Relaxed point defects in BiTaO4 (Pnna)

Each is one defect in a periodic cell, named by the atoms that it adds and removes. Nearby atoms may have rearranged, and its site needn't be the most stable one. Unless it was free, the lattice is the bulk crystal's, which may come from another functional.

Sb in place of one Bi atom (Bi15O64SbTa16, charge +2), loosely relaxed in r2SCAN:
96
Lattice="11.3192 0 0 5.6596 0 -9.9692 0 11.8009 0" pbc="T T T"
O 7.622 3.5 -9.854
O 10.433 3.477 -9.939
O 13.282 3.632 -9.937
O 12.202 8.181 -9.921
O 15.049 8.337 -9.943
O 6.538 8.302 -9.843
O 14.588 1.203 -9.601
O 10.886 10.607 -9.587
O 8.89 0.968 -9.403
O 16.585 10.847 -9.38
Sb 7.079 0.004 -8.934
Bi 12.739 0.003 -8.878
Ta 9.197 2.872 -8.714
Ta 14.86 2.974 -8.731
Ta 10.611 8.827 -8.735
Ta 4.965 8.93 -8.713
Bi 7.075 5.899 -8.561
Bi 12.737 5.901 -8.602
O 14.644 4.787 -7.944
O 10.83 7.016 -7.94
O 8.842 4.598 -7.81
O 5.308 7.201 -7.803
O 7.359 1.634 -7.626
O 13.261 2.32 -7.569
O 6.797 10.137 -7.618
O 12.209 9.485 -7.55
O 4.734 2.291 -7.425
O 9.424 9.503 -7.418
O 10.371 2.272 -7.343
O 15.103 9.517 -7.334
O 6.114 4.682 -7.086
O 11.744 4.726 -7.069
O 8.037 7.114 -7.084
O 13.72 7.067 -7.058
Bi 4.261 5.929 -6.374
Bi 9.883 5.872 -6.38
Ta 6.298 2.869 -6.203
Ta 12.067 2.951 -6.232
Ta 7.842 8.934 -6.217
Ta 13.409 8.85 -6.233
Bi 9.902 0.022 -6.093
Bi 4.25 11.776 -6.086
O 11.797 1.155 -5.426
O 13.687 10.636 -5.409
O 6.082 1.149 -5.303
O 8.076 10.642 -5.299
O 7.757 3.437 -5.123
O 6.414 8.346 -5.098
O 4.893 3.552 -5.019
O 13.352 3.612 -5.001
O 9.27 8.241 -5.031
O 12.137 8.19 -4.978
O 10.55 3.617 -4.947
O 3.613 8.164 -4.945
O 3.278 1.17 -4.55
O 10.88 10.628 -4.557
O 9.003 1.112 -4.466
O 5.156 10.677 -4.474
Bi 12.735 11.799 -3.885
Bi 7.079 11.797 -3.794
Ta 3.552 2.936 -3.72
Ta 9.263 2.923 -3.75
Bi 12.735 5.911 -3.652
Ta 4.888 8.875 -3.75
Ta 10.59 8.863 -3.736
Bi 7.072 5.909 -3.537
O 3.324 4.784 -2.993
O 10.83 7.023 -2.986
O 8.932 4.711 -2.914
O 5.222 7.093 -2.899
O 4.818 2.33 -2.451
O 7.649 2.321 -2.538
O 2.007 2.351 -2.516
O 6.495 9.489 -2.523
O 9.325 9.469 -2.462
O 12.132 9.464 -2.498
O 10.493 2.246 -2.408
O 3.652 9.543 -2.41
O 11.825 4.741 -2.058
O 6.099 4.749 -2.02
O 2.318 7.06 -2.049
O 8.047 7.053 -2.015
Bi 4.218 5.924 -1.403
Bi 9.927 5.876 -1.404
Ta 6.412 2.929 -1.259
Ta 7.745 8.88 -1.258
Ta 0.725 2.97 -1.235
Ta 2.101 8.84 -1.24
Bi 9.94 0.051 -1.107
Bi 4.226 11.751 -1.106
O 6.102 1.138 -0.456
O 8.056 10.67 -0.456
O 0.556 1.135 -0.352
O 2.282 10.668 -0.344
O 10.477 3.598 -0.051
O 3.678 8.205 -0.049

Sb in place of one Bi atom (Bi15O64SbTa16, charge -2), loosely relaxed in r2SCAN:
96
Lattice="11.3192 0 0 5.6596 0 -9.9692 0 11.8009 0" pbc="T T T"
O 16.129 3.64 -9.956
O 13.357 3.618 -9.948
O 7.638 3.672 -9.857
O 10.547 3.673 -9.94
O 9.058 1.293 -9.635
O 16.586 10.587 -9.587
O 10.815 10.677 -9.51
O 14.665 1.118 -9.432
Bi 12.726 0 -8.827
Ta 9.239 2.93 -8.726
Ta 14.863 2.982 -8.692
Ta 16.22 8.781 -8.75
Ta 10.57 8.867 -8.741
Bi 7.104 5.857 -8.605
Bi 12.708 5.893 -8.582
Sb 6.719 11.72 -8.539
O 8.965 4.786 -7.908
O 14.594 4.764 -7.889
O 5.166 7.046 -7.901
O 10.848 7.064 -7.918
O 6.514 9.45 -7.559
O 12.175 9.508 -7.564
O 7.645 2.349 -7.484
O 13.261 2.348 -7.541
O 15 9.545 -7.479
O 10.455 2.323 -7.386
O 4.783 2.393 -7.368
O 9.371 9.462 -7.386
O 8.032 7.057 -7.069
O 13.677 7.056 -7.078
O 6.135 4.786 -7.01
O 11.784 4.758 -7.006
Bi 4.482 0.066 -6.514
Bi 9.905 5.918 -6.36
Bi 4.2 5.934 -6.331
Ta 7.754 8.833 -6.251
Ta 12.047 2.943 -6.195
Ta 6.425 3.011 -6.185
Ta 13.383 8.875 -6.227
Bi 9.859 11.792 -6.127
O 7.981 10.657 -5.456
O 11.802 1.127 -5.445
O 6.099 1.236 -5.363
O 13.595 10.538 -5.343
O 3.676 8.147 -5.114
O 4.857 3.657 -4.951
O 6.5 8.153 -4.988
O 9.273 8.164 -4.998
O 12.09 8.151 -5.015
O 7.708 3.619 -4.931
O 10.517 3.577 -4.945
O 13.33 3.568 -4.933
O 5.22 10.616 -4.723
O 10.795 10.616 -4.583
O 8.954 1.144 -4.528
O 3.286 1.153 -4.41
Bi 7.008 11.782 -3.896
Bi 12.78 11.799 -3.886
Ta 10.567 8.84 -3.761
Ta 4.902 8.891 -3.845
Ta 3.586 2.896 -3.726
Ta 9.24 2.92 -3.675
Bi 12.726 5.844 -3.552
Bi 7.071 5.918 -3.611
O 5.192 7.058 -3.004
O 3.273 4.733 -2.889
O 8.969 4.727 -2.893
O 10.828 7.034 -2.921
O 3.636 9.426 -2.566
O 6.462 9.512 -2.567
O 12.115 9.466 -2.577
O 7.66 2.315 -2.51
O 9.301 9.494 -2.468
O 2.001 2.347 -2.411
O 4.842 2.323 -2.401
O 10.495 2.263 -2.382
O 6.14 4.764 -2.062
O 2.363 7.055 -2.067
O 8.003 7.07 -2.063
O 11.77 4.721 -1.986
Bi 4.246 5.948 -1.421
Bi 9.906 5.88 -1.362
Ta 2.061 8.908 -1.259
Ta 7.722 8.873 -1.29
Ta 6.385 2.965 -1.215
Bi 4.179 0.001 -1.109
Bi 9.932 0.024 -1.075
Ta 0.748 2.903 -1.131
O 2.35 10.664 -0.609
O 6.176 1.18 -0.41
O 8.017 10.661 -0.44
O 0.442 1.174 -0.201
O 0.794 8.162 -0.005
O 3.632 8.248 -0.033
O 6.457 8.223 -0.008
O 9.275 8.208 -0.037

Sb in place of one Bi atom (Bi31O128SbTa32), relaxed in r2SCAN:
192
Lattice="11.3192 0 9.9692 -11.3192 0 9.9692 0 -11.8009 9.9692" pbc="T T T"
Bi 4.21 -0.016 3.854
O -3.288 -1.149 4.534
O 2.357 -1.173 4.574
O -2.004 -3.594 4.945
O 0.827 -3.62 5.045
O -0.463 -1.155 5.418
Bi -4.226 -0.001 6.088
Bi 1.416 0 6.111
Ta -0.757 -2.948 6.229
Bi 1.417 -5.889 6.359
O -0.475 -4.745 7.049
O -4.842 -2.297 7.449
O -2.014 -2.301 7.508
O 0.816 -2.298 7.455
O 3.649 -2.302 7.516
O 0.468 -7.06 7.904
O -3.303 -4.747 7.911
O 2.356 -4.747 7.916
Bi -1.423 -5.898 8.588
Ta 0.76 -8.838 8.711
Ta -3.592 -2.948 8.724
Ta 2.07 -2.95 8.726
Bi -1.417 -0.001 8.858
Bi 4.248 -0.002 8.858
Bi 9.894 -0.018 8.855
O 0.518 -10.673 9.526
O -3.304 -1.156 9.539
O 2.362 -1.156 9.54
O 8.032 -1.157 9.544
O -9.001 -1.131 9.529
O -0.808 -8.228 9.939
O -7.676 -3.579 9.939
O -2.012 -3.603 9.938
O 3.65 -3.604 9.942
O 2.01 -8.193 9.984
O -4.845 -3.594 10.001
O 0.819 -3.599 10.006
O 6.483 -3.598 10.005
O -0.473 -1.155 10.406
O 5.193 -1.156 10.404
O -6.147 -1.144 10.419
Bi -4.244 -0.002 11.09
Bi 1.415 0 11.086
Bi 7.075 0 11.089
Ta -2.067 -8.855 11.223
Ta 3.576 -8.852 11.218
Ta -0.762 -2.951 11.216
Ta 4.9 -2.951 11.217
Ta -6.421 -2.949 11.222
Bi -4.244 -5.901 11.343
Bi 1.41 -5.896 11.349
Bi 7.074 -5.902 11.348
O -2.354 -7.052 12.018
O 3.316 -7.041 12
O -6.132 -4.749 12.022
O -0.474 -4.741 12.033
O 5.196 -4.741 12.033
O -3.649 -9.504 12.424
O 2.024 -9.433 12.443
O -4.84 -2.296 12.428
O 0.817 -2.298 12.433
O 6.477 -2.292 12.431
O -0.829 -9.482 12.517
O 4.843 -9.513 12.469
O -10.519 -2.369 12.453
O -7.664 -2.325 12.516
O -2.013 -2.299 12.494
O 3.648 -2.3 12.495
O 9.303 -2.294 12.469
O -5.183 -7.06 12.889
O 6.128 -7.063 12.891
O 0.47 -7.04 12.909
O -8.961 -4.765 12.913
O -3.306 -4.744 12.891
O 2.362 -4.743 12.895
O 8.018 -4.743 12.895
Bi -7.071 -5.903 13.579
Bi -1.419 -5.902 13.578
Bi 4.247 -5.904 13.571
Ta -4.896 -8.85 13.706
Ta 6.417 -8.86 13.704
Ta 0.763 -8.842 13.717
Ta -9.252 -2.96 13.718
Ta -3.593 -2.952 13.707
Ta 2.07 -2.949 13.708
Ta 7.734 -2.943 13.703
Bi -1.377 -11.787 13.822
Bi -1.415 -0.003 13.842
Bi 4.248 -0.001 13.841
O 6.119 -10.655 14.502
O -5.184 -10.647 14.516
O 0.476 -10.632 14.54
O -3.303 -1.157 14.519
O 2.361 -1.155 14.52
O -6.474 -8.205 14.921
O -0.817 -8.177 14.938
O 4.836 -8.21 14.912
O -7.67 -3.629 14.941
O -2.014 -3.601 14.923
O 3.649 -3.598 14.928
O -3.647 -8.2 14.983
O 2.006 -8.184 15.006
O 7.668 -8.214 14.984
O -4.841 -3.602 14.987
O 0.818 -3.6 14.986
O 6.482 -3.588 14.987
O -2.347 -10.638 15.373
O 3.294 -10.646 15.385
O -6.141 -1.164 15.377
O -0.469 -1.157 15.388
O 5.192 -1.153 15.389
Bi -4.261 0 16.057
Ta -7.728 -8.85 16.198
Ta -2.067 -8.85 16.202
Ta 3.589 -8.855 16.199
Ta 9.25 -8.859 16.202
Ta -6.421 -2.954 16.203
Ta -0.761 -2.953 16.197
Ta 4.901 -2.945 16.201
Bi -4.244 -5.901 16.333
Bi 1.413 -5.911 16.328
Bi 7.074 -5.901 16.33
O -8.018 -7.056 17.008
O -2.364 -7.057 17.02
O 3.306 -7.057 17.015
O 8.958 -7.06 17.009
O -6.123 -4.746 17.024
O -0.47 -4.746 17.01
O 5.192 -4.742 17.012
O -9.312 -9.499 17.405
O -3.651 -9.504 17.414
O 2.015 -9.501 17.42
O 7.672 -9.504 17.414
O -4.837 -2.297 17.418
O 0.821 -2.303 17.412
O -6.482 -9.513 17.476
O -0.819 -9.503 17.481
O 4.844 -9.504 17.475
O 10.499 -9.518 17.486
O -2.009 -2.292 17.476
O 3.649 -2.287 17.487
O -5.191 -7.06 17.878
O 0.472 -7.057 17.883
O 6.132 -7.057 17.879
O -3.299 -4.745 17.88
O 2.36 -4.744 17.875
Bi -7.078 -5.907 18.563
Bi -1.412 -5.898 18.562
Bi 4.252 -5.905 18.557
Ta 0.761 -8.852 18.695
Ta 6.423 -8.854 18.693
Ta -4.902 -8.849 18.692
Ta -3.586 -2.954 18.692
Ta 2.071 -2.963 18.68
Bi -7.059 -11.787 18.823
O -5.2 -10.648 19.511
O 0.47 -10.648 19.506
O 6.136 -10.648 19.506
O -6.489 -8.215 19.892
O -0.819 -8.202 19.908
O 4.844 -8.202 19.905
O -1.996 -3.591 19.892
O -3.652 -8.204 19.969
O 2.013 -8.203 19.971
O 7.677 -8.207 19.966
O 0.826 -3.608 19.962
O -8.091 -10.655 20.355
O 8.978 -10.658 20.386
O -2.363 -10.646 20.371
O 3.302 -10.647 20.373
O -0.397 -1.149 20.358
Sb -9.898 -11.797 20.877
Ta -2.069 -8.854 21.186
Ta 3.593 -8.852 21.186
Ta -0.745 -2.95 21.186
Bi 1.42 -5.903 21.316
O -2.365 -7.062 21.999
O 3.306 -7.061 21.999
O -0.486 -4.763 21.969
O -3.648 -9.508 22.396
O 2.013 -9.503 22.399
O -0.819 -9.505 22.462
O 4.843 -9.506 22.462
O 0.468 -7.06 22.86
Bi -1.416 -5.9 23.539
Ta 0.761 -8.851 23.676
O 0.472 -10.647 24.487
O -0.817 -8.208 24.895
O 2.014 -8.199 24.95
O -2.361 -10.649 25.356
O 3.301 -10.644 25.353
Bi 1.417 -11.799 26.036

Sb in place of one Bi atom (Bi31O128SbTa32, charge +1, atomic moments summing to 0.8 μB), relaxed in r2SCAN:
192
Lattice="11.3192 0 9.9692 -11.3192 0 9.9692 0 -11.8009 9.9692" pbc="T T T"
Bi 4.225 -0.006 3.866
O -3.293 -1.151 4.541
O 2.374 -1.167 4.592
O -2.011 -3.6 4.949
O 0.807 -3.588 4.983
O -0.467 -1.151 5.428
Bi 1.415 0 6.123
Ta -0.761 -2.942 6.224
Bi 1.432 -5.879 6.341
O -0.464 -4.745 7.026
O 0.822 -2.311 7.443
O -4.844 -2.296 7.452
O -2.013 -2.303 7.506
O 3.653 -2.299 7.517
O 0.482 -7.044 7.89
O -3.298 -4.744 7.906
O 2.362 -4.743 7.908
Bi -1.422 -5.875 8.578
Ta 0.753 -8.803 8.698
Ta -3.588 -2.946 8.724
Ta 2.071 -2.949 8.727
Bi -7.04 -0.007 8.85
Bi 4.244 -0.004 8.858
O 0.511 -10.658 9.537
O -8.995 -1.15 9.543
O -3.297 -1.159 9.541
O 2.359 -1.158 9.54
O 8.035 -1.144 9.546
O -0.814 -8.217 9.934
O -7.671 -3.591 9.936
O -2.006 -3.606 9.934
O 3.658 -3.604 9.934
O 1.997 -8.217 10.005
O -4.835 -3.605 10.002
O 0.822 -3.607 10.004
O 6.501 -3.596 10.012
O -6.129 -1.16 10.406
O -0.469 -1.158 10.406
O 5.193 -1.158 10.405
Sb -9.906 -0.005 10.835
Bi -4.236 -0.006 11.097
Bi 1.416 -0.001 11.088
Ta 3.551 -8.865 11.245
Ta -2.077 -8.846 11.217
Ta -6.41 -2.958 11.215
Ta -0.759 -2.95 11.215
Ta 4.904 -2.954 11.216
Bi -4.244 -5.901 11.345
Bi 1.396 -5.894 11.36
Bi 7.075 -5.901 11.351
O -2.357 -7.051 12.02
O -6.128 -4.751 12.024
O 5.185 -4.755 12.026
O -0.469 -4.749 12.031
O 3.274 -7.107 12.069
O 1.953 -9.597 12.41
O -3.657 -9.497 12.421
O -4.83 -2.304 12.424
O 0.823 -2.308 12.429
O 6.485 -2.299 12.427
O -10.439 -2.191 12.41
O -0.852 -9.493 12.518
O 4.816 -9.529 12.494
O -7.636 -2.312 12.519
O -2.008 -2.308 12.496
O 3.655 -2.311 12.496
O 9.335 -2.277 12.495
O -5.187 -7.056 12.897
O 0.462 -7.066 12.896
O 6.123 -7.067 12.888
O 2.365 -4.756 12.901
O -8.95 -4.735 12.896
O -3.301 -4.748 12.898
O 8.026 -4.737 12.89
Bi -7.067 -5.902 13.577
Bi -1.422 -5.903 13.578
Bi 4.247 -5.908 13.585
Ta 0.737 -8.864 13.715
Ta 6.416 -8.86 13.709
Ta -4.898 -8.849 13.712
Ta -3.59 -2.954 13.711
Ta 2.073 -2.952 13.708
Ta -9.225 -2.935 13.712
Ta 7.735 -2.942 13.708
Bi -1.392 -11.798 13.834
Bi -1.412 -0.003 13.839
Bi 4.246 -0.001 13.839
O 6.126 -10.653 14.509
O -5.188 -10.646 14.515
O -3.298 -1.159 14.518
O 2.362 -1.16 14.516
O 0.46 -10.638 14.556
O -6.475 -8.199 14.925
O -0.811 -8.198 14.937
O 4.842 -8.205 14.917
O -7.679 -3.606 14.938
O -2.012 -3.605 14.927
O 3.649 -3.604 14.932
O -3.646 -8.198 14.99
O 2.023 -8.212 14.955
O 7.671 -8.214 14.984
O -4.842 -3.604 14.992
O 0.82 -3.603 14.986
O 6.481 -3.587 14.987
O 3.298 -10.651 15.395
O -2.357 -10.64 15.383
O -6.131 -1.163 15.386
O -0.466 -1.16 15.385
O 5.187 -1.155 15.392
Bi -4.233 -11.799 16.054
Bi -4.255 -0.004 16.055
Bi 1.418 0 16.059
Ta -7.729 -8.852 16.197
Ta -2.072 -8.858 16.207
Ta 3.592 -8.862 16.195
Ta 9.25 -8.856 16.203
Ta -0.759 -2.953 16.197
Ta -6.418 -2.947 16.206
Ta 4.901 -2.948 16.202
Bi 1.401 -5.924 16.31
Bi 7.076 -5.901 16.328
Bi -4.245 -5.901 16.354
O -8.019 -7.054 17.007
O -2.362 -7.062 17.029
O 3.297 -7.058 16.994
O 8.96 -7.057 17.01
O -6.127 -4.741 17.031
O -0.469 -4.75 17.008
O 5.192 -4.745 17.013
O -9.316 -9.496 17.41
O -3.653 -9.507 17.423
O 2.01 -9.492 17.411
O 7.675 -9.506 17.418
O -4.837 -2.296 17.426
O 0.824 -2.307 17.418
O -6.479 -9.52 17.471
O -0.822 -9.507 17.484
O 4.845 -9.502 17.474
O 10.498 -9.521 17.492
O -2.01 -2.285 17.472
O 3.652 -2.285 17.494
O -5.201 -7.064 17.9
O 0.468 -7.062 17.874
O 6.129 -7.06 17.873
O 2.347 -4.763 17.863
O -3.289 -4.741 17.901
Bi 4.254 -5.93 18.549
Bi -7.089 -5.898 18.561
Bi -1.399 -5.908 18.56
Ta -4.908 -8.858 18.695
Ta 0.76 -8.855 18.697
Ta 6.42 -8.856 18.694
Ta 2.079 -3 18.665
Ta -3.58 -2.945 18.693
Bi -1.411 -11.8 18.827
Bi 9.872 -11.795 18.816
O -5.203 -10.66 19.514
O 0.474 -10.646 19.508
O 6.13 -10.645 19.508
O -6.527 -8.276 19.906
O -0.826 -8.201 19.902
O 4.839 -8.199 19.902
O -1.96 -3.531 19.907
O -3.668 -8.206 19.979
O 2.01 -8.195 19.97
O 7.668 -8.196 19.968
O 0.839 -3.587 19.982
O -8.121 -10.731 20.4
O -2.361 -10.645 20.373
O 3.3 -10.644 20.373
O 8.96 -10.643 20.372
O -0.37 -1.074 20.397
Bi 7.069 -11.796 21.065
Ta -2.072 -8.85 21.186
Ta 3.59 -8.854 21.184
Ta -0.72 -2.94 21.212
Bi 1.435 -5.907 21.328
O 3.301 -7.053 21.997
O -2.351 -7.047 21.993
O -0.44 -4.693 22.044
O -3.654 -9.502 22.394
O 2.007 -9.493 22.395
O -0.823 -9.494 22.464
O 4.839 -9.497 22.463
O 0.465 -7.047 22.868
Bi -1.416 -5.896 23.556
Ta 0.759 -8.85 23.678
O 0.472 -10.643 24.485
O -0.817 -8.201 24.9
O 2.013 -8.197 24.951
O 3.298 -10.642 25.35
O -2.356 -10.648 25.359
